Relaxed crystal structures

Sr3GeO5 (P4/ncc), relaxed in r2SCAN+rVV10:
{"group": "P4/ncc", "origin": 2, "cell": {"a": 6.977, "c": 11.133}, "sites": [["Sr", "8f", 0.9389, 0.0611, 0.25], ["Sr", "4c", 0.25, 0.25, 0.0082], ["Ge", "4b", 0.75, 0.25, 0], ["O", "4c", 0.25, 0.25, 0.2887], ["O", "16g", 0.9215, 0.347, 0.0978]]}

Ca3GeO5 (P4/ncc), relaxed in r2SCAN+rVV10:
{"group": "P4/ncc", "origin": 2, "cell": {"a": 7, "c": 10.326}, "sites": [["Ca", "8f", 0.9759, 0.0241, 0.25], ["Ca", "4c", 0.25, 0.25, 0.0264], ["Ge", "4b", 0.75, 0.25, 0], ["O", "4c", 0.25, 0.25, 0.3095], ["O", "16g", 0.9428, 0.2871, 0.1045]]}

Li2Ge2O5 (Ccc2), relaxed in r2SCAN+rVV10:
{"group": "Ccc2", "cell": {"a": 5.909, "b": 15.272, "c": 4.933}, "sites": [["Li", "8d", 0.3499, 0.0553, 0.505], ["Ge", "8d", 0.1605, 0.1461, 0.001], ["O", "8d", 0.1154, 0.1354, 0.3554], ["O", "8d", 0.3387, 0.0662, 0.8918], ["O", "4c", 0.25, 0.25, 0.9042]]}

Li2TiGeO5 (P4/nmm), relaxed in r2SCAN+rVV10:
{"group": "P4/nmm", "origin": 2, "cell": {"a": 6.594, "c": 4.391}, "sites": [["Li", "4e", 0, 0, 0.5], ["Ti", "2c", 0.25, 0.25, 0.1103], ["Ge", "2a", 0.75, 0.25, 0], ["O", "2c", 0.25, 0.25, 0.7218], ["O", "8i", 0.25, 0.5366, 0.2357]]}

Li2HfGeO5 (P4/nmm), relaxed in r2SCAN+rVV10:
{"group": "P4/nmm", "origin": 2, "cell": {"a": 6.939, "c": 4.218}, "sites": [["Li", "4e", 0, 0, 0.5], ["Hf", "2c", 0.25, 0.25, 0.1333], ["Ge", "2a", 0.75, 0.25, 0], ["O", "2c", 0.25, 0.25, 0.6757], ["O", "8i", 0.25, 0.5428, 0.2349]]}

Na2HfGeO5 (P4/nmm), relaxed in r2SCAN+rVV10:
{"group": "P4/nmm", "origin": 2, "cell": {"a": 6.879, "c": 4.974}, "sites": [["Na", "4e", 0, 0, 0.5], ["Hf", "2c", 0.25, 0.25, 0.0721], ["Ge", "2a", 0.75, 0.25, 0], ["O", "2c", 0.25, 0.25, 0.6943], ["O", "8i", 0.25, 0.5397, 0.1968]]}

LiMgGeO2(BO3) (Pbam), relaxed in r2SCAN+rVV10:
{"group": "Pbam", "cell": {"a": 9.262, "b": 11.84, "c": 2.88}, "sites": [["Li", "2a", 0, 0, 0], ["Li", "2d", 0, 0.5, 0.5], ["Mg", "4g", -0.003, 0.284, 0], ["Ge", "4h", 0.2377, 0.1049, 0.5], ["B", "4h", 0.2617, 0.3598, 0.5], ["O", "4h", 0.8421, 0.0422, 0.5], ["O", "4g", 0.3671, 0.0748, 0], ["O", "4h", 0.34, 0.2581, 0.5], ["O", "4g", 0.1149, 0.1436, 0], ["O", "4h", 0.6159, 0.1431, 0.5]]}

Na2HfGeO5 (Cmc21), relaxed in r2SCAN+rVV10:
{"group": "Cmc2_1", "cell": {"a": 7.073, "b": 11.942, "c": 5.521}, "sites": [["Na", "8b", 0.2622, 0.9025, 0.03], ["Hf", "4a", 0, 0.1169, 0.0263], ["Ge", "4a", 0, 0.3191, 0.5007], ["O", "4a", 0, 0.0237, 0.3262], ["O", "4a", 0, 0.2785, 0.1934], ["O", "4a", 0, 0.2048, 0.6967], ["O", "8b", 0.2026, 0.3994, 0.5514]]}

K2HfGeO5 (P4/nmm), relaxed in r2SCAN:
{"group": "P4/nmm", "origin": 2, "cell": {"a": 6.911, "c": 5.951}, "sites": [["K", "4e", 0, 0, 0.5], ["Hf", "2c", 0.25, 0.25, 0.0466], ["Ge", "2a", 0.75, 0.25, 0], ["O", "2c", 0.25, 0.25, 0.7331], ["O", "8i", 0.25, 0.5377, 0.1624]]}

NaLiHfGeO5 (P21), relaxed in r2SCAN+rVV10:
{"group": "P2_1", "cell": {"a": 6.806, "b": 5.483, "c": 7.026, "beta": 121.77}, "sites": [["Na", "2a", 0.7963, 0.03, 0.178], ["Li", "2a", 0.8472, 0.9686, 0.6668], ["Hf", "2a", 0.2336, 0.0436, 0.1182], ["Ge", "2a", 0.6485, 0.5198, 0.3237], ["O", "2a", 0.0678, 0.3668, 0.0322], ["O", "2a", 0.5696, 0.2115, 0.2975], ["O", "2a", 0.419, 0.7238, 0.1846], ["O", "2a", 0.8048, 0.6043, 0.6054], ["O", "2a", 0.8256, 0.5612, 0.2128]]}

NaCaScGeO5 (Cmme), relaxed in r2SCAN:
{"group": "Cmme", "cell": {"a": 9.568, "b": 9.836, "c": 5.106}, "sites": [["Na", "4d", 0, 0, 0.5], ["Ca", "4f", 0.25, 0.25, 0.5], ["Sc", "4g", 0, 0.25, 0.0577], ["Ge", "4a", 0.25, 0, 0], ["O", "4g", 0, 0.25, 0.6841], ["O", "16o", 0.1479, 0.1056, 0.1989]]}

NaCaAlGeO5 (P21), relaxed in r2SCAN:
{"group": "P2_1", "cell": {"a": 6.657, "b": 5.242, "c": 6.97, "beta": 120.48}, "sites": [["Na", "2a", 0.7793, 0.03, 0.1315], ["Ca", "2a", 0.8215, 0.02, 0.6629], ["Al", "2a", 0.2229, 0.0148, 0.116], ["Ge", "2a", 0.6363, 0.4979, 0.3208], ["O", "2a", 0.0343, 0.2953, 0.0135], ["O", "2a", 0.5171, 0.1907, 0.288], ["O", "2a", 0.4121, 0.7199, 0.2289], ["O", "2a", 0.8315, 0.5364, 0.6059], ["O", "2a", 0.7769, 0.5213, 0.1685]]}

KNaHfGeO5 (P21), relaxed in r2SCAN+rVV10:
{"group": "P2_1", "cell": {"a": 7.126, "b": 5.731, "c": 7.088, "beta": 119.96}, "sites": [["K", "2a", 0.78, 0.03, 0.1757], ["Na", "2a", 0.7969, 0.0474, 0.6675], ["Hf", "2a", 0.2289, 0.0349, 0.1163], ["Ge", "2a", 0.6357, 0.5251, 0.3209], ["O", "2a", 0.0178, 0.302, 0.0098], ["O", "2a", 0.4965, 0.2589, 0.2568], ["O", "2a", 0.4501, 0.7556, 0.2299], ["O", "2a", 0.7971, 0.5376, 0.6023], ["O", "2a", 0.7953, 0.5378, 0.1968]]}

K2HfGeO5 (Cmcm), relaxed in r2SCAN+rVV10:
{"group": "Cmcm", "cell": {"a": 7.133, "b": 12.502, "c": 5.785}, "sites": [["K", "8g", 0.227, 0.3884, 0.25], ["Hf", "4c", 0, 0.1127, 0.25], ["Ge", "4c", 0, 0.6846, 0.25], ["O", "4a", 0, 0, 0], ["O", "8f", 0, 0.236, 0.5002], ["O", "8g", 0.2026, 0.6058, 0.25]]}

Rb2HfGeO5 (Cmcm), relaxed in r2SCAN:
{"group": "Cmcm", "cell": {"a": 7.223, "b": 12.815, "c": 5.878}, "sites": [["Rb", "8g", 0.2207, 0.3901, 0.25], ["Hf", "4c", 0, 0.1125, 0.25], ["Ge", "4c", 0, 0.6911, 0.25], ["O", "4a", 0, 0, 0], ["O", "8f", 0, 0.231, 0.5033], ["O", "8g", 0.2031, 0.6147, 0.25]]}

Na2HfGeO5 (P21/c), relaxed in r2SCAN+rVV10:
{"group": "P2_1/c", "cell": {"a": 14.029, "b": 5.511, "c": 13.776, "beta": 119.18}, "sites": [["Na", "4e", 0.1787, 0.247, 0.3506], ["Na", "4e", 0.9225, 0.2696, 0.0694], ["Na", "4e", 0.6793, 0.2307, 0.3293], ["Na", "4e", 0.4227, 0.2687, 0.3494], ["Hf", "4e", 0.9364, 0.2378, 0.3042], ["Hf", "4e", 0.438, 0.2318, 0.1314], ["Ge", "4e", 0.84, 0.7207, 0.4067], ["Ge", "4e", 0.342, 0.7123, 0.9343], ["O", "4e", 0.9962, 0.5354, 0.2699], ["O", "4e", 0.8591, 0.4104, 0.3896], ["O", "4e", 0.8815, 0.9041, 0.3318], ["O", "4e", 0.9138, 0.7998, 0.5473], ["O", "4e", 0.7017, 0.7845, 0.3554], ["O", "4e", 0.4979, 0.5252, 0.2281], ["O", "4e", 0.371, 0.4041, 0.9721], ["O", "4e", 0.3778, 0.8996, 0.0483], ["O", "4e", 0.41, 0.8111, 0.8638], ["O", "4e", 0.2006, 0.7259, 0.8505]]}

Na2HfGeO5 (P212121), relaxed in r2SCAN+rVV10:
{"group": "P2_12_12_1", "cell": {"a": 12.184, "b": 6.945, "c": 5.507}, "sites": [["Na", "4a", 0.4296, 1.021, 0.0238], ["Na", "4a", 0.1724, 0.7205, -0.0076], ["Hf", "4a", 0.1879, 0.1723, 0.9876], ["Ge", "4a", 0.09, 0.4715, 0.4662], ["O", "4a", 0.2308, 0.0265, 0.2857], ["O", "4a", 0.1033, 0.4106, 0.1564], ["O", "4a", 0.1451, 0.2956, 0.6538], ["O", "4a", 0.161, 0.6852, 0.5214], ["O", "4a", 0.9509, 0.4946, 0.537]]}
